Relaxed structures: I-42d ZnSnAs2(101) on Fm-3m Li2O(111)

2 cells of ZnSnAs2(101) on 8 of Li2O(111), with [010] along [1-21]; the film is strained by −1.4% and −4.4% in the plane and +2.6% along its normal. The learned potential PET-MAD placed the film on the substrate, for up to three pairs of terminations. DFT then relaxed up to 6 Å on each side of the interface, with the rest of the substrate held and the rest of the film rigid, and the same atoms of each slab alone.

The strained slab of I-42d ZnSnAs2(101) alone (40 As, 20 Sn and 20 Zn atoms), relaxed in r2SCAN+rVV10:
80
Lattice="0 5.5906 0 -12.9109 0 0 0 0 40.32" pbc="T T F"
As -0.229 1.133 6.495
Zn -11.594 2.747 7.067
As -4.014 1.185 7.843
Zn -1.87 2.334 7.803
As -10.114 4.332 7.95
Sn -12.284 0.013 8.702
As -7.908 1.126 9.187
Sn -5.77 2.48 9.193
As -1.304 4.007 9.451
Sn -3.247 0.001 10.066
Sn -9.7 2.821 10.065
As -11.72 1.388 10.861
As -5.301 4.274 10.948
Zn -7.232 0.131 11.364
Zn -0.676 2.797 11.458
As -2.648 1.545 12.092
As -9.096 4.349 12.093
Zn -11.046 0.028 12.768
Zn -4.59 2.823 12.768
As -6.46 1.396 13.325
As -0.005 4.192 13.325
Sn -2.014 0.022 14.107
Sn -8.469 2.817 14.107
As -10.408 1.241 14.784
As -3.952 4.037 14.784
Sn -5.876 0.031 15.464
Sn -12.332 2.826 15.464
As -1.421 1.389 16.242
As -7.876 4.184 16.242
Zn -9.736 0.034 16.794
Zn -3.281 2.829 16.794
As -5.219 1.56 17.47
As -11.674 4.355 17.47
Zn -0.714 0.028 18.14
Zn -7.17 2.823 18.14
As -9.04 1.396 18.697
As -2.584 4.192 18.697
Sn -4.593 0.022 19.479
Sn -11.049 2.817 19.479
As -0.076 1.241 20.156
As -6.532 4.037 20.156
Sn -8.456 0.031 20.836
Sn -2 2.826 20.836
As -4 1.389 21.614
As -10.456 4.184 21.614
Zn -12.316 0.034 22.166
Zn -5.86 2.829 22.166
As -7.798 1.56 22.842
As -1.343 4.355 22.842
Zn -3.294 0.028 23.512
Zn -9.749 2.823 23.512
As -11.619 1.396 24.069
As -5.164 4.192 24.069
Sn -7.173 0.022 24.851
Sn -0.717 2.817 24.851
As -2.656 1.241 25.528
As -9.111 4.037 25.528
Sn -11.035 0.031 26.208
Sn -4.58 2.826 26.208
As -6.58 1.389 26.985
As -0.124 4.184 26.985
Zn -1.984 0.034 27.538
Zn -8.44 2.829 27.538
As -10.387 1.563 28.209
As -3.929 4.349 28.217
Zn -5.902 0.001 28.858
Zn -12.253 2.912 28.941
As -1.279 1.478 29.356
As -7.776 4.189 29.431
Sn -9.796 0.032 30.251
Sn -3.323 2.804 30.255
As -5.265 1.21 30.855
As -11.591 3.924 31.102
Sn -0.801 5.303 31.145
Sn -7.199 2.81 31.595
As -9.367 1.547 32.36
As -2.561 3.994 32.476
Zn -4.711 5.139 32.524
Zn -7.888 5.554 33.237
As -6.354 3.926 33.806
